Relaxed surfaces of Bi2TePo2 (R-3m)

Miller indices refer to the conventional cell with roughly a = 4.5 Å, c = 31.8 Å. A slab's termination, or an adsorbate's site, needn't be the most stable one. Unless it was free, the lattice is the bulk crystal's, which may come from another functional.

A (0001) slab (2 Bi, 2 Po and 1 Te atoms), relaxed in r2SCAN+rVV10:
5
Lattice="4.4589 0 0 -2.2295 3.8615 0 0 0 22.0676" pbc="T T F"
Po 0 0 7.242
Bi 2.229 1.287 9.032
Te 0 2.574 11.034
Bi 0 0 13.036
Po 2.229 1.287 14.825
